Relaxed surfaces of RbCs5In2Bi2As2 (C2/m)

Miller indices refer to the conventional cell with roughly a = 18.3 Å, b = 7.5 Å, c = 17.0 Å, beta = 117.5°. A slab's termination, or an adsorbate's site, needn't be the most stable one. Unless it was free, the lattice is the bulk crystal's, which may come from another functional.

A (100) slab (8 As, 8 Bi, 20 Cs, 8 In and 4 Rb atoms), relaxed in r2SCAN+rVV10 with the first 16 atoms held:
48
Lattice="7.4613 0 0 0 16.993 0 0 0 30.2871" pbc="T T F"
As 3.731 5.934 12.425
As 0 10.986 12.541
Bi 0 2.824 12.709
Bi 3.731 14.07 12.802
Cs 0 6.4 13.754
Cs 3.731 2.616 13.861
Cs 3.731 10.465 13.969
Cs 0 14.375 13.983
Cs 3.731 6.755 16.305
Cs 0 10.665 16.318
Cs 0 1.521 16.426
Cs 3.731 14.729 16.533
Bi 0 7.06 17.485
Bi 3.731 1.312 17.579
As 3.731 10.144 17.746
As 0 15.195 17.862
Cs 0 2.833 8.115
Cs 3.731 14.082 8.211
Cs 3.731 6.478 8.349
Cs 0 10.458 8.389
Bi 3.731 2.865 9.304
Bi 0 14.035 9.403
As 0 5.991 9.715
As 3.731 10.931 9.798
In 1.871 4.477 11.034
In 5.59 4.477 11.034
Cs 1.876 16.951 11.012
Cs 5.585 16.951 11.012
In 1.86 12.424 11.138
In 5.601 12.424 11.138
Rb 1.857 8.465 11.177
Rb 5.604 8.465 11.177
In 1.871 8.706 19.149
In 5.591 8.706 19.149
Rb 1.874 12.665 19.11
Rb 5.588 12.665 19.11
Cs 1.855 4.179 19.275
Cs 5.607 4.179 19.275
In 1.86 16.653 19.253
In 5.602 16.653 19.253
As 0 10.198 20.49
As 3.731 15.139 20.572
Bi 3.731 7.095 20.884
Bi 0 1.272 20.983
Cs 3.731 10.672 21.898
Cs 0 14.652 21.939
Cs 0 7.048 22.076
Cs 3.731 1.304 22.172

A (001) slab (4 As, 4 Bi, 10 Cs, 4 In and 2 Rb atoms), relaxed in r2SCAN+rVV10:
24
Lattice="7.4613 0 0 3.7307 9.149 0 0 0 31.4516" pbc="T T F"
Cs 5.56 5.605 8.372
Cs 7.517 1.85 9.321
Bi 3.719 2.74 9.94
Bi 7.469 5.455 11.521
Cs 3.639 6.631 11.932
In 5.579 3.266 12.233
In 1.877 3.251 12.261
Cs 7.464 9.129 12.519
As 7.461 1.325 12.835
As 3.728 3.765 14.201
Cs 7.441 4.813 15.251
Rb 1.866 1.298 15.728
Rb 5.595 1.302 15.723
Cs 3.751 6.936 16.201
As 7.464 7.984 17.251
As 7.462 1.274 18.616
Cs 3.728 2.62 18.933
In 5.613 8.483 19.219
In 9.315 8.498 19.19
Cs 7.553 5.118 19.52
Bi 3.723 6.293 19.931
Bi 7.473 9.008 21.512
Cs 7.405 0.75 22.131
Cs 5.632 6.144 23.08

A (10-1) slab (8 As, 8 Bi, 20 Cs, 8 In and 4 Rb atoms), relaxed in r2SCAN+rVV10 with the first 16 atoms held:
48
Lattice="7.4613 0 0 0 18.3394 0 0 0 31.4176" pbc="T T F"
Bi 0 4.056 12.414
As 3.731 13.234 12.789
Bi 3.731 1.098 13.961
As 0 10.769 14.104
Cs 0 0.196 14.78
Cs 3.731 9.81 15.136
Cs 1.882 3.957 15.709
Cs 5.579 3.957 15.709
Rb 1.876 13.127 15.709
Rb 5.585 13.127 15.709
Cs 3.731 16.443 16.282
Cs 0 7.719 16.637
As 0 15.484 17.313
Bi 3.731 6.816 17.457
As 3.731 13.02 18.629
Bi 0 3.858 19.003
Cs 6.348 8.965 8.547
Rb 1.867 17.887 8.497
Cs 7.137 2.963 8.784
Cs 3.695 12.573 9.169
As 3.728 2.051 9.784
Bi 0.02 12.197 9.93
As 7.435 18.266 11.146
Bi 3.758 9.157 11.295
Cs 4.239 16.686 11.325
In 1.874 1.741 11.726
Cs 3.696 5.163 11.68
In 5.571 1.789 11.783
Cs 0.117 7.919 12.106
In 5.64 11.388 12.147
In 1.854 11.344 12.154
Cs 0.304 14.815 12.579
Cs 7.157 11.438 18.839
In 1.821 14.865 19.271
In 5.607 14.909 19.264
Cs 7.345 18.334 19.312
In 1.89 6.125 19.635
Cs 3.765 2.751 19.738
In 5.587 6.173 19.692
Cs 3.222 9.567 20.093
Bi 3.703 17.096 20.122
As 0.026 7.988 20.272
Bi 7.441 14.057 21.488
As 3.734 5.863 21.633
Cs 3.766 13.68 22.249
Cs 0.324 4.951 22.634
Rb 5.594 8.366 22.921
Cs 1.113 17.288 22.871

A (51-2) slab (16 As, 16 Bi, 40 Cs, 16 In and 8 Rb atoms), relaxed in r2SCAN+rVV10 with the first 48 atoms held:
96
Lattice="15.5808 0 0 -5.2297 20.1073 0 0 0 32.2549" pbc="T T F"
In 10.886 2.41 13.603
Bi 8.208 3.774 13.704
Rb 13.22 7.326 13.66
In -0.031 12.26 13.725
Cs 2.808 17.404 13.672
As -2.384 13.641 13.969
Cs 1.154 5.874 14.213
Cs 6.876 16.088 14.196
Bi -0.886 18.245 14.207
Cs 14.41 0.868 14.316
As 10.011 8.243 14.373
Cs 6.544 7.224 14.492
Cs 3.417 10.676 14.479
As -0.05 9.657 14.597
Cs 11.133 17.032 14.655
Cs 3.085 1.812 14.775
Cs 8.807 12.025 14.758
Bi 5.618 19.762 14.764
As 12.345 4.259 15.002
In 9.992 5.64 15.246
Cs 7.153 0.496 15.299
Rb 12.322 10.574 15.311
Bi 1.753 14.126 15.267
In -0.925 15.49 15.368
In 9.1 8.867 16.887
Rb 11.434 13.783 16.944
Cs 6.252 3.753 16.956
Bi 6.422 10.231 16.988
In -1.818 18.717 17.009
As -4.17 20.098 17.253
Cs 10.319 2.438 17.48
Bi 2.557 4.595 17.491
Cs -0.633 12.332 17.497
Cs 12.623 7.325 17.6
As 8.224 14.7 17.657
Cs 4.757 13.681 17.776
Cs 1.631 17.133 17.763
Cs 14.576 3.382 17.939
As -1.836 16.114 17.881
Bi 9.061 6.112 18.048
Cs 7.021 18.483 18.042
Cs 1.299 8.269 18.059
As 10.559 10.716 18.286
In 8.206 12.097 18.53
Bi 5.196 0.476 18.551
Cs 5.366 6.953 18.583
Rb 10.535 17.031 18.595
In 2.518 1.84 18.652
Cs 1.154 9.006 8.384
Cs 7.057 19.535 8.428
Cs 4.987 10.813 9.794
Bi 4.643 17.452 10.35
Rb -0.01 0.671 10.467
In 7.127 15.973 10.619
As -0.742 7.288 10.722
In 1.434 5.761 10.774
Bi 0.876 11.817 10.874
As 11.841 1.666 11.144
Cs 10.892 15.015 11.089
Cs 8.421 0.812 11.156
Cs 5.017 4.326 11.185
Bi 7.574 13.255 11.296
Cs -2.68 10.618 11.424
Cs 10.405 5.837 11.492
Bi 3.48 7.755 11.52
As 8.803 17.875 11.501
As 1.673 3.348 11.617
Cs -0.211 15.431 11.631
Rb 13.919 4.129 11.69
Cs 3.798 14.028 11.836
In 6.488 19.226 11.985
In 0.823 9.098 12.064
In 7.352 15.259 20.191
In 1.687 5.131 20.27
Cs 4.377 10.329 20.419
Rb 15.066 0.121 20.565
As 11.732 0.902 20.638
Cs 8.386 8.926 20.624
Bi 4.695 16.602 20.735
As -0.628 6.482 20.754
Cs 10.855 13.739 20.831
Cs -2.231 18.52 20.763
Bi 0.601 11.102 20.959
As 1.563 2.583 21.111
Cs 4.983 3.438 21.098
Cs 3.158 20.032 21.07
Cs 12.863 9.342 21.166
Bi 7.298 12.54 21.381
As 8.916 17.069 21.533
In 6.741 18.596 21.481
In 1.048 8.384 21.636
Rb 13.414 3.579 21.788
Bi 3.532 6.905 21.905
Cs 3.188 13.544 22.461
Cs 1.117 4.822 23.827
Cs 7.021 15.351 23.871
